Relaxed structures: I-42d CuGaTe2(110) on Fm-3m GeTe(110)

1 cell of CuGaTe2(110) on 2 of GeTe(110), with [1-1-1] along [1-1-2]; the film is strained by −0.7% and −1.0% in the plane and +0.7% along its normal. The learned potential PET-MAD placed the film on the substrate, for up to three pairs of terminations. DFT then relaxed up to 6 Å on each side of the interface, with the rest of the substrate held and the rest of the film rigid, and the same atoms of each slab alone.

The interface (11 Cu, 11 Ga, 22 Ge and 44 Te atoms), relaxed in r2SCAN+rVV10:
88
Lattice="4.2036 5.9447 0 -4.2036 5.9447 0 0 0 60.48" pbc="T T F"
Te 0.003 2.885 7.709
Te 0.002 8.83 7.709
Ge 0.003 0.172 8.002
Ge 0.003 6.117 8.002
Ge -2.098 3.04 9.596
Ge 2.106 3.04 9.596
Te -2.099 5.878 9.838
Te 2.104 5.878 9.838
Te 0 2.919 12.039
Te 0 8.864 12.039
Ge 0.002 0.193 12.122
Ge 0.002 6.138 12.122
Ge -2.102 2.972 14.075
Ge 2.102 2.972 14.075
Te -2.102 5.945 14.075
Te 2.102 5.945 14.075
Ge 0 0 16.177
Te 0 2.972 16.177
Ge 0 5.945 16.177
Te 0 8.917 16.177
Ge -2.102 2.972 18.278
Ge 2.102 2.972 18.278
Te -2.102 5.945 18.278
Te 2.102 5.945 18.278
Ge 0 0 20.38
Te 0 2.972 20.38
Ge 0 5.945 20.38
Te 0 8.917 20.38
Ge -2.102 2.972 22.482
Ge 2.102 2.972 22.482
Te -2.102 5.945 22.482
Te 2.102 5.945 22.482
Ge 0.05 0.186 24.477
Te 0.002 2.964 24.505
Ge -0.005 6.101 24.482
Te -0.006 8.903 24.54
Te -2.116 5.936 26.685
Te 2.114 5.93 26.688
Ge -2.179 3.104 26.788
Ge 2.155 3.068 26.82
Ge -0.037 0.094 28.638
Ge 0.09 6.109 28.623
Te -0.021 2.926 28.742
Te 0.001 8.875 28.753
Te -2.092 5.627 30.998
Te 2.064 5.755 30.965
Cu -0.071 10.164 31.046
Ga 0.082 4.072 31.173
Te 0.014 8.61 33.092
Ga -2.103 7.061 33.191
Cu 2.039 7.061 33.152
Te -0.078 2.566 33.285
Te 2.027 5.608 35.245
Cu -0.012 4.094 35.311
Ga -0.027 10.042 35.291
Te -2.066 5.592 35.358
Te 0.029 2.627 37.381
Cu -2.123 7.065 37.43
Ga 2.08 7.072 37.43
Te -0.072 8.573 37.476
Te -2.174 5.6 39.519
Ga -0.021 4.099 39.566
Te 2.13 5.599 39.614
Cu -0.022 10.038 39.565
Ga -2.123 7.072 41.704
Cu 2.08 7.065 41.703
Te 0.029 8.572 41.655
Te -0.072 2.628 41.75
Cu -0.022 4.093 43.839
Te 2.03 5.6 43.793
Ga -0.021 10.044 43.839
Te -2.074 5.599 43.888
Te 0.029 2.627 45.928
Cu -2.123 7.065 45.977
Ga 2.08 7.072 45.977
Te -0.072 8.573 46.024
Ga -0.037 4.086 48.112
Te -2.164 5.623 48.066
Cu -0.011 10.051 48.107
Te 2.115 5.595 48.182
Ga -2.088 7.131 50.243
Te 0.113 8.546 50.175
Te -0.1 2.593 50.268
Cu 2.113 6.853 50.442
Cu 0.059 4.593 51.761
Ga -0.147 10.562 51.797
Te -2.101 5.747 52.464
Te 2.031 5.741 52.761

The strained slab of I-42d CuGaTe2(110) alone (11 Cu, 11 Ga and 22 Te atoms), relaxed in r2SCAN+rVV10:
44
Lattice="4.2036 5.9447 0 -4.2036 5.9447 0 0 0 35.84" pbc="T T F"
Te 2.127 5.739 6.875
Te -2.151 5.751 7.178
Ga 0.098 4.615 7.829
Cu -0.101 10.534 7.846
Cu 2.031 6.873 9.176
Te -0.169 2.611 9.449
Ga -2.167 7.14 9.389
Te 0.042 8.555 9.358
Te 2.041 5.609 11.437
Cu -0.04 4.119 11.512
Ga -0.009 10.044 11.516
Te -2.087 5.641 11.556
Te 0.02 2.64 13.595
Cu -2.132 7.078 13.643
Ga 2.072 7.085 13.644
Te -0.081 8.586 13.69
Te -2.182 5.614 15.733
Ga -0.03 4.113 15.78
Te 2.121 5.612 15.828
Cu -0.03 10.051 15.779
Ga -2.132 7.085 17.918
Cu 2.072 7.078 17.917
Te 0.02 8.585 17.869
Te -0.081 2.642 17.964
Te 2.022 5.614 20.007
Cu -0.03 4.107 20.053
Te -2.083 5.612 20.102
Ga -0.03 10.057 20.053
Te 0.02 2.64 22.142
Cu -2.132 7.078 22.191
Ga 2.072 7.085 22.191
Te -0.081 8.586 22.238
Ga -0.045 4.1 24.326
Te -2.172 5.637 24.28
Cu -0.019 10.065 24.321
Te 2.106 5.609 24.396
Te 0.105 8.559 26.389
Te -0.109 2.606 26.482
Ga -2.097 7.145 26.457
Cu 2.105 6.867 26.656
Cu 0.051 4.606 27.975
Ga -0.155 10.576 28.011
Te -2.109 5.761 28.677
Te 2.023 5.755 28.975
